Relaxed structures from a DFT study of a free-standing (101) film of 8 cation layers cut from polar orthorhombic (Pca21) Hf0.5Zr0.5O2; polar axis c, Hf and Zr in alternate planes, with 5 H2O taken up on each face per 37 Å² cell

They can include metastable forms, forms that only their symmetry keeps from distorting, and reference structures, such as a clean host or a free molecule. Many lattices were held, and may come from another functional. Learned potentials proposed many of the starting structures, and made any amorphous part.

A film (20 H, 8 Hf, 42 O and 8 Zr atoms), relaxed in r2SCAN+rVV10:
78
Lattice="5.0387 0 0 0 7.3042 0 0 0 35.5" pbc="T T F"
H 0.951 2.324 7.018
O 1.108 2.097 7.936
H 1.191 2.971 8.465
H 4.074 6.134 8.563
O 3.947 5.197 8.748
H 2.154 0.993 8.763
H 4.853 4.845 8.932
H 2.15 4.587 9.037
H 0.193 1.102 9.114
O 2.463 0.306 9.39
O 1.34 4.169 9.377
H 3.449 0.495 9.61
O 4.891 0.683 9.926
H 4.326 2.513 10.385
H 3.267 5.614 10.423
O 4.411 3.174 11.09
O 2.675 5.743 11.194
Hf 1.338 0.208 11.344
O 2.112 2.117 11.469
Zr 1.218 4.037 11.491
O 0.223 5.85 11.844
O 0.185 0.981 12.892
Zr 3.627 2.181 12.951
O 2.611 0.131 13.101
O 2.455 4.06 13.127
Hf 3.747 5.668 13.24
O 4.96 3.848 13.507
Zr 1.336 0.338 14.847
O 2.689 2.117 14.786
O 4.771 6.421 14.8
O 2.392 5.622 15.015
Hf 1.364 3.755 15.071
O 0.257 2.007 15.543
O 2.353 0.276 16.636
O 0.279 4.542 16.606
Zr 3.706 5.754 16.709
O 2.655 3.689 16.799
Hf 3.709 1.87 16.892
O 4.774 0.112 17.405
O 4.734 2.672 18.459
Zr 1.33 3.855 18.528
O 2.645 5.66 18.451
O 2.367 1.818 18.637
Hf 1.335 7.285 18.738
O 0.237 5.516 19.232
O 0.299 0.773 20.309
Zr 3.699 1.962 20.346
O 2.369 3.779 20.302
O 2.672 7.218 20.44
Hf 3.71 5.39 20.593
O 4.777 3.616 21.097
O 2.618 1.847 22.075
Zr 1.332 0.062 22.184
O 2.261 5.376 22.246
O 4.676 6.199 22.183
Hf 1.365 3.479 22.415
O 0.249 1.745 22.985
O 2.425 0.011 23.921
O 2.858 3.488 23.926
O 0.38 4.452 24.019
Zr 3.547 5.486 24.023
Hf 3.68 1.633 24.257
H 0.336 3.81 24.788
O 4.666 7.122 24.905
H 0.519 7.092 25.269
O 5.024 2.493 25.649
H 1.491 2.109 25.904
O 3.14 5.13 26.022
O 2.445 1.83 26.086
H 2.739 4.266 26.177
H 4.605 2.697 26.492
H 2.332 1.019 26.695
H 2.407 6.304 26.966
H 4.323 5.641 27.329
O 2.088 7.056 27.523
H 1.179 6.788 27.81
O 4.737 6.039 28.121
H 4.011 6.564 28.482

A film (20 H, 8 Hf, 42 O and 8 Zr atoms), relaxed in r2SCAN+rVV10:
78
Lattice="5.0387 0 0 0 7.3042 0 0 0 35.2" pbc="T T F"
H 0.931 2.314 7.005
O 1.092 2.089 7.923
H 1.166 2.963 8.454
H 4.045 6.128 8.572
H 2.122 0.982 8.752
O 3.913 5.193 8.76
H 4.818 4.835 8.936
H 2.109 4.583 9.029
H 0.162 1.096 9.102
O 2.43 0.295 9.381
O 1.301 4.16 9.367
H 3.417 0.485 9.6
O 4.859 0.675 9.913
H 4.287 2.506 10.372
H 3.23 5.6 10.411
O 4.374 3.164 11.078
O 2.637 5.731 11.184
Hf 1.304 0.197 11.332
O 2.077 2.107 11.457
Zr 1.181 4.026 11.483
O 0.186 5.841 11.832
O 0.152 0.972 12.879
Zr 3.593 2.171 12.939
O 2.577 0.121 13.087
O 2.42 4.049 13.116
Hf 3.711 5.658 13.227
O 4.925 3.838 13.492
Zr 1.299 0.328 14.832
O 2.652 2.106 14.772
O 4.734 6.412 14.787
O 2.354 5.612 15.002
Hf 1.328 3.745 15.059
O 0.22 1.996 15.531
O 2.314 0.267 16.622
O 0.242 4.532 16.594
Zr 3.668 5.743 16.696
O 2.617 3.676 16.785
Hf 3.671 1.859 16.879
O 4.735 0.1 17.392
O 4.693 2.663 18.447
O 2.601 5.648 18.431
Zr 1.292 3.845 18.516
O 2.327 1.805 18.625
Hf 1.295 7.271 18.72
O 0.195 5.503 19.226
O 0.259 0.761 20.292
Zr 3.658 1.951 20.332
O 2.329 3.771 20.29
O 2.632 7.199 20.425
Hf 3.677 5.378 20.597
O 4.735 3.6 21.092
O 2.571 1.836 22.056
Zr 1.294 0.044 22.153
O 4.635 6.196 22.181
O 2.22 5.354 22.251
Hf 1.314 3.461 22.413
O 0.202 1.71 22.969
O 2.369 0.004 23.914
O 2.789 3.454 23.937
O 0.301 4.425 24.009
Zr 3.468 5.461 24.058
Hf 3.642 1.622 24.244
H 0.288 3.799 24.794
O 4.644 7.088 24.943
H 0.574 7.055 24.979
O 5 2.46 25.622
H 1.461 2.003 25.907
O 2.876 5.199 25.984
O 2.424 1.754 26.089
H 2.543 4.315 26.173
H 4.653 2.488 26.522
H 4.685 0.141 26.849
H 2.397 0.989 26.754
H 2.423 6.271 27.168
O 4.826 0.455 27.76
O 2.293 7.059 27.758
H 1.337 7.14 27.982
H 3.992 0.205 28.195

A film (20 H, 8 Hf, 42 O and 8 Zr atoms), relaxed in r2SCAN+rVV10:
78
Lattice="5.0387 0 0 0 7.3042 0 0 0 35.2" pbc="T T F"
H 0.945 2.3 6.979
O 1.102 2.076 7.897
H 1.182 2.95 8.427
H 4.069 6.117 8.546
H 2.14 0.97 8.725
O 3.936 5.181 8.732
H 4.84 4.822 8.909
H 2.132 4.569 9.001
H 0.18 1.082 9.076
O 1.324 4.147 9.339
O 2.449 0.282 9.352
H 3.436 0.472 9.572
O 4.878 0.66 9.886
H 4.308 2.495 10.343
H 3.252 5.587 10.384
O 4.396 3.152 11.05
O 2.66 5.718 11.156
Hf 1.325 0.184 11.304
O 2.1 2.094 11.428
Zr 1.204 4.013 11.454
O 0.209 5.828 11.804
O 0.175 0.96 12.852
Zr 3.615 2.157 12.91
O 2.6 0.108 13.06
O 2.443 4.036 13.088
Hf 3.735 5.645 13.2
O 4.949 3.825 13.466
O 2.679 2.093 14.745
Zr 1.326 0.315 14.806
O 4.76 6.399 14.759
Hf 1.354 3.732 15.03
O 2.382 5.6 14.974
O 0.248 1.984 15.503
O 2.343 0.253 16.596
O 0.27 4.52 16.566
Zr 3.698 5.731 16.668
O 2.646 3.665 16.757
Hf 3.699 1.847 16.85
O 4.765 0.089 17.365
O 4.726 2.65 18.416
O 2.637 5.636 18.408
Zr 1.324 3.832 18.488
O 2.359 1.795 18.597
Hf 1.328 7.261 18.696
O 0.23 5.493 19.191
O 0.294 0.75 20.269
Zr 3.694 1.94 20.303
O 2.364 3.757 20.262
O 2.667 7.192 20.397
Hf 3.707 5.367 20.554
O 4.774 3.591 21.056
O 2.613 1.823 22.03
Zr 1.33 0.037 22.139
O 4.675 6.176 22.14
O 2.259 5.352 22.211
Hf 1.361 3.453 22.377
O 0.247 1.718 22.946
O 2.853 3.458 23.89
O 2.417 7.296 23.886
O 0.37 4.422 23.981
Zr 3.538 5.459 23.99
Hf 3.682 1.608 24.221
H 0.336 3.777 24.749
O 4.678 7.091 24.857
H 0.571 7.069 25.104
O 5.03 2.46 25.617
H 1.49 2.039 25.904
O 3.062 5.155 25.969
O 2.458 1.795 26.06
H 2.653 4.299 26.146
H 4.607 2.675 26.455
H 2.445 1.02 26.718
H 2.517 6.322 26.969
H 4.582 5.701 27.355
O 2.335 7.058 27.619
H 0.635 6.463 28.146
O 4.78 6.084 28.221
H 3.134 6.979 28.182
